Relaxed point defects in Cs3BP2 (C2/c)

Each is one defect in a periodic cell, named by the atoms that it adds and removes. Nearby atoms may have rearranged, and its site needn't be the most stable one. Unless it was free, the lattice is the bulk crystal's, which may come from another functional.

One P vacancy (B8Cs24P15, charge +1), relaxed in r2SCAN:
47
Lattice="-6.5083 0 -9.3195 9.868 -9.7282 -0.0108 -9.868 -9.7282 0.0108" pbc="T T T"
Cs -3.637 -9.304 -9.065
Cs -13.5 -9.247 -9.143
Cs -8.635 -4.341 -9.129
Cs -8.588 -14.059 -9.037
P -5.852 -11.792 -7.882
P -10.833 -6.954 -7.9
P -0.902 -6.981 -7.94
P -5.846 -2.09 -7.945
Cs 2.58 -8.225 -7.155
B -2.462 -16.67 -6.965
Cs -2.41 -13.076 -7.005
B -7.355 -11.752 -6.95
B 2.523 -11.782 -7.021
B -2.393 -6.931 -6.99
Cs -2.413 -3.215 -6.977
Cs -7.383 -8.178 -6.939
P 1.033 -11.778 -6.068
P -3.96 -16.691 -6.018
P -8.853 -11.765 -6.014
P -3.88 -6.935 -6.03
Cs -1.234 -9.333 -4.905
Cs -6.1 -4.356 -4.882
Cs -6.038 -14.008 -4.848
Cs -11.098 -9.238 -4.796
Cs -0.373 -15.09 -4.514
Cs -0.459 -5.374 -4.509
Cs -5.329 -10.188 -4.429
Cs 4.344 -10.183 -4.413
P -2.601 -12.536 -3.263
P -7.534 -7.632 -3.26
P -2.659 -2.793 -3.292
B 1.109 -7.785 -2.467
Cs -3.97 -16.05 -2.332
B -4.087 -12.522 -2.305
Cs 0.781 -11.45 -2.294
Cs -9.047 -11.27 -2.318
B -9.034 -7.647 -2.327
Cs -4.171 -6.377 -2.297
B -4.15 -2.8 -2.343
P -0.37 -7.709 -1.538
P -0.671 -17.338 -1.41
P -5.585 -12.486 -1.368
P 4.226 -12.493 -1.405
Cs 6.967 -10.216 -0.253
Cs 2.054 -15.091 -0.171
Cs -2.842 -10.199 -0.18
Cs 2.135 -5.35 -0.118

One P vacancy (B8Cs24P15, charge -1, atomic moments summing to 0.4 μB), loosely relaxed in r2SCAN:
47
Lattice="-6.5083 0 -9.3195 9.868 -9.7282 -0.0108 -9.868 -9.7282 0.0108" pbc="T T T"
Cs -3.701 -9.25 -9.179
Cs -8.535 -4.387 -9.197
Cs -13.547 -9.225 -9.074
Cs -8.627 -14.015 -8.964
P -0.935 -6.985 -7.972
P -5.827 -11.789 -7.892
P -10.787 -6.929 -7.912
P -5.851 -2.092 -7.946
B -2.411 -16.64 -6.971
Cs -2.387 -13.07 -7.037
B 2.513 -11.824 -7.028
B -7.334 -11.674 -6.978
Cs 2.469 -8.183 -6.974
Cs -7.344 -8.113 -7.014
B -2.419 -6.943 -7.01
Cs -2.387 -3.311 -6.95
P 1.019 -11.886 -6.083
P -8.84 -11.639 -6.056
P -3.91 -16.654 -6.03
P -3.897 -6.907 -6.039
Cs -5.93 -13.911 -4.892
Cs -1.248 -9.388 -4.89
Cs -6.016 -4.296 -4.861
Cs -11.126 -9.218 -4.772
Cs -0.379 -15.105 -4.502
Cs -5.307 -10.12 -4.468
Cs -0.492 -5.578 -4.404
Cs 4.061 -10.07 -4.218
P -2.65 -12.535 -3.302
P -7.55 -7.63 -3.263
P -2.638 -2.757 -3.286
B 0.954 -8.259 -2.658
Cs -8.986 -11.279 -2.369
Cs -3.926 -15.964 -2.344
B -4.103 -12.464 -2.297
Cs 0.738 -11.532 -2.265
B -9.034 -7.654 -2.301
Cs -4.166 -6.375 -2.287
B -4.121 -2.784 -2.326
P -0.319 -7.726 -1.499
P 4.261 -12.526 -1.375
P -0.647 -17.35 -1.344
P -5.565 -12.384 -1.309
Cs 2.078 -15.121 -0.172
Cs 6.993 -10.222 -0.214
Cs -2.768 -10.112 -0.248
Cs 2.125 -5.401 -0.237

One interstitial P atom (B8Cs24P17, charge +1), relaxed in r2SCAN:
49
Lattice="-6.5083 0 -9.3195 9.868 -9.7282 -0.0108 -9.868 -9.7282 0.0108" pbc="T T T"
Cs -13.566 -9.137 -9.139
Cs -8.457 -4.328 -9.092
Cs -8.764 -14.095 -9.04
P -1.076 -7.047 -8.071
P -10.623 -6.922 -7.974
P -5.814 -11.821 -7.803
P -6.012 -1.885 -7.676
Cs -7.151 -8.186 -7.247
B -2.256 -16.585 -7.057
Cs 2.686 -7.796 -7.11
B -2.561 -6.914 -7.118
B -7.371 -11.823 -6.965
Cs -2.572 -3.39 -7.011
Cs -2.521 -13.038 -6.9
B 2.64 -11.19 -6.525
P -3.742 -16.538 -6.099
P -8.893 -11.898 -6.068
P -4.028 -6.766 -6.137
P 1.267 -10.749 -5.43
Cs -10.721 -9.132 -4.965
Cs -6.062 -14.022 -4.854
Cs -1.736 -9.299 -4.86
Cs -0.495 -5.48 -4.61
Cs -6.09 -4.12 -4.592
Cs -0.453 -15.055 -4.45
Cs -5.58 -10.218 -4.405
Cs 5.235 -10.021 -4.445
P 2.092 -9.57 -3.622
P 2.402 -7.395 -3.625
P -2.888 -12.645 -3.273
P -7.508 -7.488 -3.303
P -2.44 -2.841 -3.235
B 0.921 -8.187 -2.76
Cs -3.99 -16.121 -2.399
B -8.996 -7.576 -2.353
Cs -3.958 -6.41 -2.354
B -4.333 -12.545 -2.259
Cs -9.106 -11.238 -2.271
B -3.87 -2.824 -2.193
Cs 0.177 -11.582 -1.944
P -0.522 -7.968 -1.678
P -0.638 -17.332 -1.441
P -5.805 -12.427 -1.292
P 4.589 -12.568 -1.145
Cs 2.097 -5.624 -0.458
Cs 2.172 -15.017 -0.248
Cs -3.06 -10.186 -0.105
Cs 2.928 -9.474 -0.071
Cs 7.094 -10.108 -0.018

One interstitial P atom (B8Cs24P17, charge +3), loosely relaxed in r2SCAN:
49
Lattice="-6.5083 0 -9.3195 9.868 -9.7282 -0.0108 -9.868 -9.7282 0.0108" pbc="T T T"
Cs -8.667 -14.253 -9.17
Cs -8.531 -4.343 -9.211
Cs -3.671 -9.34 -9.127
Cs -13.742 -9.116 -9.136
P -1.002 -7.065 -7.99
P -5.822 -2.147 -7.951
P -10.946 -6.796 -7.816
P -5.495 -12.699 -7.59
B -2.631 -16.181 -7.169
P -5.835 -14.773 -7.053
Cs -2.087 -12.856 -7.095
B 2.563 -11.789 -7.008
Cs -7.32 -7.955 -6.997
B -2.47 -7.007 -7.014
Cs -2.472 -3.385 -6.958
B -7.108 -12.139 -6.93
Cs 2.29 -8.193 -6.935
P -4.29 -16.134 -6.418
P -8.556 -11.59 -6.19
P 1.1 -11.762 -6.017
P -3.941 -7.001 -6.034
Cs -11.032 -9.261 -4.944
Cs -6.085 -4.381 -4.892
Cs -1.243 -9.305 -4.833
Cs -0.43 -5.508 -4.567
Cs 4.489 -10.255 -4.538
Cs -0.355 -14.972 -4.413
Cs -5.269 -10.214 -4.419
Cs -6.554 -13.955 -3.988
P -7.624 -7.779 -3.418
P -2.497 -2.812 -3.365
P -2.717 -12.634 -3.237
P 2.335 -7.737 -3.195
B -9.124 -7.768 -2.482
Cs 0.914 -11.27 -2.426
Cs -4.022 -6.398 -2.435
B -3.994 -2.79 -2.429
Cs -4.13 -16.288 -2.32
B 0.818 -7.729 -2.291
B -4.121 -12.511 -2.179
Cs -9.145 -11.276 -2.231
P -0.749 -17.441 -1.559
P 4.377 -12.489 -1.497
P -0.695 -7.705 -1.373
P -5.544 -12.339 -1.138
Cs 2.227 -15.087 -0.831
Cs 7.018 -10.237 -0.204
Cs -2.92 -10.125 -0.176
Cs 2.058 -5.414 -0.146

One interstitial P atom (B8Cs24P17, charge -1), loosely relaxed in r2SCAN:
49
Lattice="-6.5083 0 -9.3195 9.868 -9.7282 -0.0108 -9.868 -9.7282 0.0108" pbc="T T T"
Cs -13.742 -9.205 -9.25
Cs -3.55 -9.17 -9.186
Cs -8.915 -4.399 -9.036
Cs -7.842 -14.473 -8.733
P -11.172 -6.925 -7.998
P -5.977 -2.154 -7.968
P -5.918 -11.476 -7.932
P -0.849 -6.947 -7.851
P -4.751 -16.215 -7.136
Cs -7.331 -8.077 -7.133
Cs -2.362 -3.325 -7.098
B -2.857 -16.567 -7.023
B 2.409 -11.848 -7.013
B -7.376 -11.701 -6.961
B -2.398 -6.89 -7.004
Cs -2.808 -13.134 -6.939
Cs 2.262 -8.413 -6.851
P 0.919 -11.839 -6.06
P -3.937 -6.888 -6.136
P -8.846 -11.969 -6.018
P -3.61 -16.707 -5.275
Cs -10.843 -9.131 -5.093
Cs -1.28 -9.272 -4.855
Cs -6.089 -4.28 -4.861
Cs -6.096 -14.144 -4.709
Cs -0.524 -14.997 -4.569
Cs -5.417 -10.199 -4.482
Cs 4.618 -10.132 -4.522
Cs -0.397 -5.376 -4.498
P -7.579 -7.595 -3.537
P -2.634 -2.895 -3.338
P -2.659 -12.381 -3.173
P 2.274 -7.663 -3.209
B -9.038 -7.659 -2.537
Cs -4.034 -6.452 -2.468
Cs -9.17 -11.266 -2.415
B -4.109 -2.75 -2.38
B -4.187 -12.424 -2.279
Cs 0.779 -11.204 -2.306
B 0.749 -7.662 -2.317
Cs -4.004 -15.827 -1.965
P -0.629 -17.432 -1.562
P -5.731 -12.417 -1.413
P 4.287 -12.254 -1.44
P -0.784 -7.608 -1.435
Cs 2.448 -15.083 -0.769
Cs 7.075 -10.217 -0.304
Cs 1.915 -5.294 -0.211
Cs -2.936 -10.272 -0.084

One interstitial P atom (B8Cs24P17, charge -3), relaxed in r2SCAN:
49
Lattice="-6.5083 0 -9.3195 9.868 -9.7282 -0.0108 -9.868 -9.7282 0.0108" pbc="T T T"
Cs -3.525 -9.272 -9.136
Cs -8.728 -4.349 -9.059
Cs -8.576 -13.974 -8.854
Cs -14.021 -8.469 -8.837
P -6.046 -11.203 -8.002
P -1.036 -6.956 -7.975
P -10.669 -7.085 -7.909
P -5.799 -2.207 -7.92
P -5.892 -15.508 -7.795
Cs -3.137 -13.632 -7.287
B 2.582 -11.844 -6.973
Cs -7.304 -8.003 -6.996
B -2.487 -6.915 -6.976
Cs -2.369 -3.268 -7.042
B -7.356 -11.607 -6.899
Cs 2.185 -8.255 -6.934
B -2.075 -16.899 -6.683
P 1.106 -11.823 -6.005
P -3.928 -6.917 -5.963
P -8.7 -11.994 -5.822
P -3.335 -16.919 -5.476
Cs -1.249 -9.304 -4.949
Cs -6.059 -14.326 -4.769
Cs -10.893 -9.605 -4.8
Cs -6.055 -4.32 -4.779
Cs -0.394 -15.029 -4.679
Cs 4.578 -10.136 -4.552
Cs -0.376 -5.4 -4.551
Cs -5.355 -10.325 -4.459
P -7.473 -7.65 -3.398
P -2.596 -2.915 -3.273
P -2.493 -12.455 -3.226
P 2.296 -7.721 -3.17
B -9.037 -7.823 -2.579
B -4.097 -2.792 -2.351
B -3.981 -12.53 -2.271
Cs 0.782 -11 -2.33
B 0.754 -7.626 -2.313
Cs -3.861 -16.022 -2.192
Cs -4.234 -6.42 -2.211
Cs -8.71 -11.204 -2.142
P -0.683 -17.674 -1.718
P -0.796 -7.49 -1.479
P 4.28 -12.382 -1.428
Cs 1.314 -14.54 -1.313
P -5.47 -12.565 -1.323
Cs 7.078 -10.292 -0.249
Cs 2.101 -5.387 -0.207
Cs -2.908 -10.174 -0.079

One interstitial P atom (B8Cs24P17, charge +2, atomic moments summing to 0.4 μB), loosely relaxed in r2SCAN:
49
Lattice="-6.5083 0 -9.3195 9.868 -9.7282 -0.0108 -9.868 -9.7282 0.0108" pbc="T T T"
Cs -3.583 -9.454 -9.307
Cs -13.547 -9.14 -9.16
Cs -8.778 -14.094 -9.018
Cs -8.539 -4.267 -9.043
P -1.06 -7.07 -8.056
P -10.638 -6.912 -7.977
P -5.865 -11.762 -7.795
P -6.037 -1.861 -7.71
Cs 2.671 -7.794 -7.16
B -2.276 -16.58 -7.062
Cs -7.201 -8.156 -7.095
B -2.549 -6.9 -7.115
Cs -2.573 -3.345 -7
Cs -2.584 -13.049 -6.902
B -7.414 -11.801 -6.94
B 2.663 -11.163 -6.521
P -3.771 -16.534 -6.119
P -4.02 -6.739 -6.146
P -8.929 -11.907 -6.039
P 1.319 -10.782 -5.365
Cs -10.707 -9.108 -4.97
Cs -1.753 -9.315 -4.947
Cs -6.057 -14.002 -4.847
Cs -0.496 -5.452 -4.678
Cs -6.11 -4.148 -4.634
Cs -0.462 -15.041 -4.468
Cs 5.31 -10.049 -4.501
Cs -5.569 -10.225 -4.366
P 2.151 -9.598 -3.6
P 2.45 -7.44 -3.63
P -7.522 -7.501 -3.317
P -2.846 -12.617 -3.25
P -2.462 -2.904 -3.191
B 0.986 -8.235 -2.758
Cs -3.954 -16.104 -2.404
B -9.008 -7.571 -2.364
Cs -4.056 -6.398 -2.358
Cs -9.103 -11.234 -2.301
B -4.299 -12.536 -2.245
B -3.93 -2.841 -2.206
Cs 0.294 -11.763 -1.929
P -0.465 -7.992 -1.734
P -0.649 -17.305 -1.453
P -5.774 -12.421 -1.282
P 4.49 -12.529 -1.209
Cs 2.166 -5.582 -0.416
Cs 2.147 -15.056 -0.241
Cs -3.013 -10.208 -0.084
Cs 7.084 -10.096 -0.096

One interstitial Cs atom (B8Cs25P16, charge +1), relaxed in r2SCAN:
49
Lattice="-6.5083 0 -9.3195 9.868 -9.7282 -0.0108 -9.868 -9.7282 0.0108" pbc="T T T"
Cs -9.339 -13.708 -9.177
Cs -3.578 -9.238 -9.188
Cs -8.62 -4.421 -9.125
Cs -13.691 -9.25 -8.986
P -5.867 -11.779 -7.978
P -10.794 -6.98 -7.975
P -0.804 -7.042 -7.951
P -5.953 -2.199 -7.851
Cs -6.596 -15.22 -7.671
Cs -7.232 -8.096 -7.104
B -2.386 -16.623 -6.995
Cs -2.497 -13.006 -7.004
B -7.338 -11.849 -6.999
B -2.321 -6.939 -7.043
B 2.42 -11.963 -6.921
Cs -2.583 -3.328 -6.857
Cs 2.18 -8.739 -6.693
P -3.842 -6.896 -6.139
P -3.841 -16.579 -5.985
P -8.801 -11.97 -6.012
P 0.916 -11.975 -5.993
Cs -10.856 -9.211 -4.936
Cs -1.272 -9.294 -4.808
Cs -6.159 -4.443 -4.776
Cs -5.419 -10.126 -4.568
Cs -0.301 -5.396 -4.561
Cs 4.677 -10.253 -4.488
Cs -0.525 -15.041 -4.422
Cs -6.093 -13.964 -4.36
P -7.617 -7.672 -3.408
P -2.781 -12.388 -3.268
P 2.474 -7.638 -3.288
P -2.523 -2.885 -3.276
Cs -3.824 -6.433 -2.546
B 0.95 -7.669 -2.391
B -4.035 -2.815 -2.364
Cs -3.918 -16.341 -2.339
B -4.248 -12.269 -2.294
Cs 0.79 -11.311 -2.283
Cs -9.085 -11.232 -2.294
B -9.015 -7.64 -2.326
P 4.335 -12.359 -1.457
P -0.56 -7.644 -1.47
P -5.701 -12.191 -1.286
P -0.542 -17.307 -1.248
Cs 2.758 -15.255 -0.6
Cs 7.101 -10.31 -0.299
Cs -2.896 -10.015 -0.188
Cs 2.089 -5.331 -0.221

One interstitial B atom (B9Cs24P16, charge +3), loosely relaxed in r2SCAN:
49
Lattice="-6.5083 0 -9.3195 9.868 -9.7282 -0.0108 -9.868 -9.7282 0.0108" pbc="T T T"
Cs -8.597 -14.274 -9.164
Cs -3.614 -9.301 -9.182
Cs -13.711 -9.201 -9.18
Cs -8.555 -4.378 -9.187
P -5.84 -2.146 -7.953
P -0.959 -7.051 -7.941
P -11.146 -6.824 -7.784
P -5.527 -12.581 -7.718
B -2.813 -16.108 -7.19
B -5.038 -14.202 -7.103
Cs -1.997 -12.726 -7.11
B 2.556 -11.802 -6.995
Cs 2.307 -8.219 -6.952
Cs -7.31 -8.02 -6.995
B -2.454 -7.027 -7.002
Cs -2.475 -3.412 -6.98
B -7.139 -12.22 -6.89
P -4.488 -15.795 -6.477
P -8.618 -11.764 -6.177
P -3.949 -7.049 -6.059
P 1.119 -11.763 -5.968
Cs -11.032 -9.321 -4.879
Cs -6.08 -4.407 -4.895
Cs -1.245 -9.291 -4.792
Cs 4.443 -10.299 -4.483
Cs -0.452 -5.499 -4.536
Cs -0.447 -15.013 -4.395
Cs -5.274 -10.266 -4.415
Cs -6.485 -14.053 -4.118
P -7.668 -7.854 -3.438
P -2.534 -2.848 -3.346
P -2.664 -12.581 -3.15
P 2.31 -7.715 -3.227
B -9.147 -7.807 -2.467
Cs -3.987 -6.41 -2.474
Cs 0.877 -11.277 -2.39
B -4.024 -2.808 -2.397
B 0.811 -7.722 -2.289
Cs -4.184 -16.268 -2.213
B -4.138 -12.534 -2.176
Cs -9.123 -11.37 -2.234
P -0.748 -17.428 -1.51
P 4.35 -12.456 -1.464
P -0.689 -7.719 -1.348
P -5.614 -12.407 -1.203
Cs 2.232 -15.147 -0.924
Cs 7.047 -10.269 -0.23
Cs -2.956 -10.161 -0.197
Cs 2.021 -5.415 -0.133

One interstitial B atom (B9Cs24P16, charge +2, atomic moments summing to 0.4 μB), loosely relaxed in r2SCAN:
49
Lattice="-6.5083 0 -9.3195 9.868 -9.7282 -0.0108 -9.868 -9.7282 0.0108" pbc="T T T"
Cs -13.725 -9.161 -9.184
Cs -8.576 -4.36 -9.17
Cs -8.497 -14.306 -9.121
Cs -3.623 -9.328 -9.147
P -5.829 -2.124 -7.953
P -0.965 -7.034 -7.947
P -11.141 -6.83 -7.825
P -5.497 -12.558 -7.735
B -2.807 -16.155 -7.161
Cs -2.08 -12.797 -7.135
B -5.171 -14.23 -7.04
B 2.56 -11.791 -6.999
Cs 2.347 -8.168 -6.954
Cs -7.313 -8.083 -6.976
B -2.455 -7.026 -6.999
Cs -2.424 -3.402 -7.019
B -7.114 -12.153 -6.943
P -4.477 -15.824 -6.444
P -8.597 -11.737 -6.174
P 1.107 -11.778 -5.994
P -3.942 -7.06 -6.044
Cs -10.994 -9.307 -4.923
Cs -6.057 -4.385 -4.906
Cs -1.227 -9.324 -4.797
Cs 4.451 -10.258 -4.496
Cs -0.507 -5.527 -4.512
Cs -0.448 -15 -4.448
Cs -5.263 -10.345 -4.436
Cs -6.593 -14.132 -4.177
P -7.617 -7.81 -3.43
P -2.502 -2.823 -3.365
P 2.262 -7.775 -3.189
P -2.598 -12.569 -3.073
B -9.114 -7.778 -2.488
Cs 0.863 -11.301 -2.355
Cs -4.052 -6.415 -2.432
B -3.997 -2.788 -2.425
Cs -4.151 -16.166 -2.25
Cs -9.085 -11.345 -2.26
B 0.763 -7.747 -2.254
B -4.116 -12.553 -2.164
P -0.738 -17.435 -1.56
P 4.371 -12.443 -1.503
P -0.743 -7.708 -1.325
P -5.625 -12.435 -1.242
Cs 2.207 -15.081 -0.852
Cs -2.996 -10.191 -0.158
Cs 7.051 -10.241 -0.221
Cs 2.031 -5.423 -0.126

P in place of one Cs atom (B8Cs23P17, charge +2), relaxed in r2SCAN:
48
Lattice="-6.5083 0 -9.3195 9.868 -9.7282 -0.0108 -9.868 -9.7282 0.0108" pbc="T T T"
Cs -13.44 -9.279 -9.202
Cs -3.784 -9.253 -9.122
Cs -7.935 -4.545 -9.132
Cs -8.525 -14.247 -9.048
P -1.76 -6.265 -8.785
P -10.56 -7.024 -7.953
P -5.903 -11.813 -7.894
P -5.989 -1.772 -7.779
B -2.779 -6.64 -7.323
Cs -2.308 -13.148 -7.158
Cs 2.753 -8.167 -7.185
B -2.238 -16.726 -7.111
B -7.408 -11.861 -6.966
Cs -7.187 -8.201 -7.011
Cs -2.804 -3.21 -6.992
B 2.396 -11.62 -6.844
P -3.784 -16.733 -6.244
P -8.897 -11.966 -6.023
P 0.913 -11.733 -5.887
P -3.7 -7.026 -5.914
Cs -5.966 -14.194 -5.045
Cs -10.978 -9.343 -4.868
Cs -6.08 -4.343 -4.866
Cs -1.51 -9.517 -4.708
Cs -0.313 -15.156 -4.57
Cs -0.515 -5.304 -4.511
Cs -5.635 -10.454 -4.346
Cs 4.413 -10.12 -4.322
P -7.457 -7.644 -3.299
P -2.676 -2.814 -3.198
P -2.767 -12.708 -3.11
Cs -3.699 -16.394 -2.665
B -8.952 -7.74 -2.36
P 2.64 -6.549 -2.422
B -4.191 -2.789 -2.286
B -4.24 -12.993 -2.242
Cs -9.166 -11.451 -2.189
Cs 0.747 -11.507 -2.225
Cs -4.103 -6.277 -2.186
B 1.002 -7.171 -1.93
P -0.544 -7.863 -1.585
P -0.573 -17.494 -1.415
P -5.845 -13.024 -1.394
P 4.134 -12.415 -1.441
P 3.143 -5.233 -0.672
Cs 2.071 -15.114 -0.264
Cs -2.88 -10.342 -0.075
Cs 6.965 -10.322 -0.143

P in place of one Cs atom (B8Cs23P17, charge -2), loosely relaxed in r2SCAN:
48
Lattice="-6.5083 0 -9.3195 9.868 -9.7282 -0.0108 -9.868 -9.7282 0.0108" pbc="T T T"
Cs -3.889 -8.812 -9.268
Cs -8.591 -14.078 -9.078
Cs -13.488 -9.234 -9.08
Cs -3.319 -4.268 -8.141
P -5.722 -11.861 -7.902
P -0.861 -7.137 -7.868
P -10.784 -6.953 -7.816
P -5.9 -1.841 -7.826
Cs -2.247 -13.027 -7.013
B -7.215 -11.755 -6.963
Cs 2.576 -8.154 -6.992
B -2.411 -16.667 -6.877
B 2.512 -11.774 -6.858
Cs -7.316 -8.173 -6.949
B -2.338 -7.121 -6.89
P -8.7 -11.678 -6.009
P -3.905 -16.681 -5.929
P -3.814 -7.081 -5.918
P 1.085 -11.932 -5.835
Cs -5.932 -4.369 -4.768
Cs -6.164 -14.041 -4.727
Cs -11.048 -9.335 -4.698
Cs -0.981 -9.203 -4.719
Cs -0.537 -5.117 -4.741
Cs -5.154 -10.197 -4.507
Cs -0.37 -15.164 -4.444
Cs 4.496 -10.186 -4.373
P 2.056 -7.438 -3.396
P -2.427 -12.607 -3.269
P -7.504 -7.672 -3.184
P -2.614 -2.783 -3.093
B -3.928 -12.421 -2.367
Cs -8.875 -11.521 -2.307
Cs 0.791 -11.235 -2.173
B -9.004 -7.676 -2.241
B -4.138 -2.776 -2.196
Cs -4.435 -16.057 -2.132
B 0.621 -7.191 -2.119
Cs -4.046 -6.387 -2.127
P 1.807 -5.703 -1.958
P -5.44 -12.19 -1.496
P 4.17 -12.416 -1.379
P -0.872 -7.959 -1.402
P -0.64 -17.333 -1.32
Cs 2.122 -15.087 -0.095
Cs -1.18 -4.664 -0.097
Cs 7.06 -10.347 -0.037
Cs -2.918 -10.203 -0.012

P in place of one Cs atom (B8Cs23P17, charge -4), loosely relaxed in r2SCAN:
48
Lattice="-6.5083 0 -9.3195 9.868 -9.7282 -0.0108 -9.868 -9.7282 0.0108" pbc="T T T"
Cs -9.24 -10.176 -9.263
Cs -8.682 -14.127 -9.246
Cs -13.553 -9.186 -9.203
Cs -3.802 -8.991 -9.23
Cs -8.344 -4.399 -9.226
P -5.758 -11.939 -7.976
P -10.668 -7 -7.905
Cs -3.351 -4.066 -7.902
P -0.82 -7.137 -7.841
P -6.006 -1.588 -7.743
Cs -6.914 -7.591 -7.56
B -2.315 -16.709 -7.01
Cs -2.301 -13.073 -7.029
B -7.221 -11.933 -6.977
B -2.294 -7.105 -6.864
B 2.432 -11.779 -6.834
Cs 2.568 -7.98 -6.813
P -3.824 -16.682 -6.094
P 0.996 -12.291 -5.95
P -8.659 -12 -5.958
P -3.731 -7.098 -5.842
Cs -5.903 -14.085 -4.781
Cs -10.744 -9.378 -4.763
Cs -0.997 -9.403 -4.848
Cs -5.883 -4.292 -4.751
Cs -5.423 -10.106 -4.584
Cs -0.443 -5.406 -4.457
Cs -0.576 -15.221 -4.446
Cs 4.59 -9.992 -4.363
P -2.563 -12.583 -3.4
P 2.045 -7.924 -3.398
P -7.454 -7.43 -3.308
P -2.588 -2.703 -3.245
B -3.98 -12.319 -2.391
Cs 0.84 -11.218 -2.324
B -8.911 -7.567 -2.313
Cs -3.906 -6.517 -2.253
B -4.049 -2.697 -2.257
Cs -8.899 -12.07 -2.081
B 0.857 -7.209 -2.032
Cs 4.649 -6.159 -1.788
P -0.843 -8.035 -1.626
P -5.422 -12.078 -1.409
P -0.498 -17.333 -1.324
P 4.328 -12.359 -1.319
P 1.344 -5.644 -1.002
Cs 2.192 -15.037 -0.205
Cs 7.164 -10.157 -0.107

P in place of one Cs atom (B8Cs23P17, charge +1, atomic moments summing to 0.4 μB), loosely relaxed in r2SCAN:
48
Lattice="-6.5083 0 -9.3195 9.868 -9.7282 -0.0108 -9.868 -9.7282 0.0108" pbc="T T T"
Cs -13.427 -9.272 -9.187
Cs -7.816 -4.585 -9.163
Cs -8.654 -14.183 -9.077
Cs -3.842 -9.255 -9.129
P -1.67 -6.509 -8.642
P -5.916 -11.869 -7.908
P -10.598 -6.992 -7.923
P -5.97 -1.742 -7.804
Cs 2.704 -8.137 -7.166
B -2.756 -6.79 -7.219
B -2.275 -16.703 -7.076
Cs -2.304 -13.133 -7.142
Cs -2.861 -3.356 -7.068
B -7.413 -11.871 -6.967
Cs -7.254 -8.233 -7.005
B 2.42 -11.622 -6.866
P -3.817 -16.716 -6.203
P -8.901 -11.929 -6.019
P 0.944 -11.758 -5.903
P -3.835 -7.052 -5.876
Cs -5.984 -14.142 -4.939
Cs -1.421 -9.414 -4.806
Cs -11.013 -9.343 -4.834
Cs -6.113 -4.345 -4.835
Cs -0.543 -5.339 -4.555
Cs -0.34 -15.144 -4.537
Cs -5.481 -10.358 -4.417
Cs 4.408 -10.091 -4.306
P -7.489 -7.679 -3.272
P -2.685 -12.586 -3.207
P -2.662 -2.83 -3.187
Cs -3.745 -16.235 -2.613
P 2.627 -6.719 -2.485
B -4.165 -12.786 -2.286
B -8.984 -7.736 -2.33
B -4.187 -2.803 -2.288
Cs -9.055 -11.467 -2.24
Cs 0.704 -11.448 -2.246
Cs -4.11 -6.289 -2.172
B 0.968 -7.259 -2
P -0.611 -7.864 -1.583
P 4.128 -12.432 -1.457
P -0.61 -17.452 -1.394
P -5.702 -12.904 -1.37
P 3.294 -5.401 -0.704
Cs 2.033 -15.098 -0.231
Cs 6.962 -10.316 -0.156
Cs -2.899 -10.317 -0.115

P in place of one Cs atom (B8Cs23P17, charge -1, atomic moments summing to 0.4 μB), loosely relaxed in r2SCAN:
48
Lattice="-6.5083 0 -9.3195 9.868 -9.7282 -0.0108 -9.868 -9.7282 0.0108" pbc="T T T"
Cs -3.88 -8.929 -9.205
Cs -8.573 -14.081 -9.061
Cs -13.471 -9.236 -9.069
Cs -3.292 -4.242 -8.101
P -5.731 -11.847 -7.897
P -0.854 -7.14 -7.854
P -5.918 -1.86 -7.861
P -10.766 -6.942 -7.823
Cs -2.233 -13.032 -7.028
B -7.226 -11.749 -6.959
Cs 2.604 -8.172 -7.028
B -2.396 -16.66 -6.888
B 2.506 -11.76 -6.87
Cs -7.357 -8.184 -6.888
B -2.339 -7.121 -6.888
P -8.71 -11.693 -6.002
P -3.893 -16.682 -5.942
P -3.82 -7.077 -5.923
P 1.088 -11.894 -5.832
Cs -6.035 -13.989 -4.788
Cs -0.59 -5.062 -4.781
Cs -5.964 -4.378 -4.783
Cs -11.063 -9.325 -4.712
Cs -1.033 -9.229 -4.699
Cs -5.165 -10.185 -4.495
Cs -0.367 -15.169 -4.439
Cs 4.56 -10.223 -4.427
P 2.079 -7.399 -3.369
P -2.444 -12.594 -3.27
P -7.506 -7.686 -3.165
P -2.611 -2.798 -3.083
B -3.948 -12.431 -2.368
Cs -8.893 -11.412 -2.306
Cs -4.301 -16.037 -2.158
Cs 0.783 -11.355 -2.178
B -9.013 -7.677 -2.235
B -4.141 -2.779 -2.196
B 0.605 -7.17 -2.144
Cs -4.091 -6.379 -2.138
P 1.888 -5.762 -1.977
P -5.471 -12.228 -1.509
P 4.164 -12.404 -1.388
P -0.825 -7.942 -1.372
P -0.656 -17.331 -1.326
Cs 2.122 -15.095 -0.092
Cs 7.041 -10.329 -0.051
Cs -2.937 -10.228 -0.002
Cs -1.333 -4.609 -0.017
